Relaxed structures from a DFT study of the etch step (*N)3Si(NH2) + HCl(g) → (*N)2SiCl(NH2) + *NH (HCl breaking the Si-N back bond) on amorphous Si3N4 with 4.3 NH2 and 4.3 NH per nm²

They can include metastable forms, forms that only their symmetry keeps from distorting, and reference structures, such as a clean host or a free molecule. Many lattices were held, and may come from another functional. Learned potentials proposed many of the starting structures, and made any amorphous part.

A slab (1 Cl, 29 H, 46 N and 31 Si atoms), relaxed in r2SCAN+rVV10 with the first 39 atoms held:
107
Lattice="10.7284 0 0 0.5929 10.8538 0 0 0 22.5" pbc="T T F"
H 2.188 4.547 6
H 5.754 2.33 6.18
H 10.494 4.261 6.169
H 3.997 7.335 6.398
H 6.981 8.052 6.418
H 3.483 2.948 6.589
H 6.258 10.457 6.727
H 5.228 4.859 6.786
Si 1.007 4.577 6.898
H 1.956 8.568 7.009
H 10.335 1.802 7.179
N 3.734 6.919 7.282
Si 5.192 1.868 7.478
N 3.711 2.662 7.536
N 8.811 6.255 7.483
H 2.967 10.382 7.474
N 5.474 0.144 7.553
H 8.732 0.884 7.606
H 11.187 8.916 7.608
N 0.959 6.191 7.706
Si 7.428 7.49 7.714
N 8.138 0.096 7.828
Si 4.791 5.75 7.882
Si 2.231 7.385 7.867
N 10.335 8.554 8.019
N 1.193 3.546 8.275
Si 10.277 6.88 8.401
N 3.258 10.443 8.433
Si 10.619 2.415 8.501
N 6.178 6.616 8.522
Si 6.697 0.455 8.707
N 6.376 2.136 8.839
Si 2.889 3.427 8.774
Si 9.291 9.658 8.783
Si 8.696 4.95 8.914
N 7.897 8.588 8.904
N 9.094 3.269 8.985
N 3.942 4.813 9.137
N 2.371 7.853 9.543
Si 2.257 0.789 9.622
N 0.539 1.138 9.551
Si 3.497 9.257 9.625
Si 7.488 3.028 9.843
N 9.812 5.969 9.777
N 7.281 4.742 9.897
N 3.022 2.282 10.037
N 4.994 8.627 9.995
Si 6.651 8.924 10.044
Si 6.456 6.214 10.218
N 7.113 10.533 10.344
N 9.653 10.528 10.315
Si 3.981 5.106 10.813
N 3.436 10.552 10.8
Si 10.533 0.277 10.901
H 0.294 3.679 11.016
Si 1.998 7.092 11.139
N 7.064 7.603 11.103
N 5.054 6.296 11.252
N 7.737 2.408 11.445
Si 10.054 5.735 11.437
N 4.722 3.77 11.52
N 2.42 5.391 11.463
Si 8.436 10.334 11.513
Si 3.686 2.465 11.628
N 10.312 4.041 11.646
Si 4.729 7.963 11.618
N 0.973 9.694 11.607
N 0.4 7.056 11.722
N 4.749 1.256 12.204
N 10.53 1.402 12.245
N 3.062 8.035 12.159
Si 9.35 2.732 12.266
Si 4.378 10.712 12.259
H 5.122 4.045 12.414
Si 10.661 8.567 12.413
N 8.984 8.863 12.375
Si 6.434 1.742 12.546
N 8.766 6.029 12.523
Si 7.953 7.506 12.547
N 5.278 9.295 12.592
N 2.37 2.812 12.772
Si 2.144 9.414 12.844
N 7.389 0.371 12.903
Si 2.324 4.539 13.011
H 8.62 5.318 13.235
N 2.348 0.04 13.289
Si 1.291 1.497 13.253
H 5.806 9.141 13.445
H 7.907 10.674 13.747
H 3.878 6.035 13.829
N 6.184 2.76 13.901
N 8.953 3.202 13.88
N 3.712 5.038 13.948
N 0.883 8.8 13.87
N 7.049 7.623 14.029
H 6.807 3.529 14.104
H 5.237 2.951 14.191
Cl 0.812 5.142 14.312
H 6.468 6.819 14.252
H 8.414 2.513 14.395
H 9.815 3.344 14.404
H 1.022 8.056 14.541
N 0.722 1.819 14.843
H 7.631 7.819 14.836
H 3.584 4.876 14.942
H 10.739 1.164 15.148
H 1.449 1.85 15.548
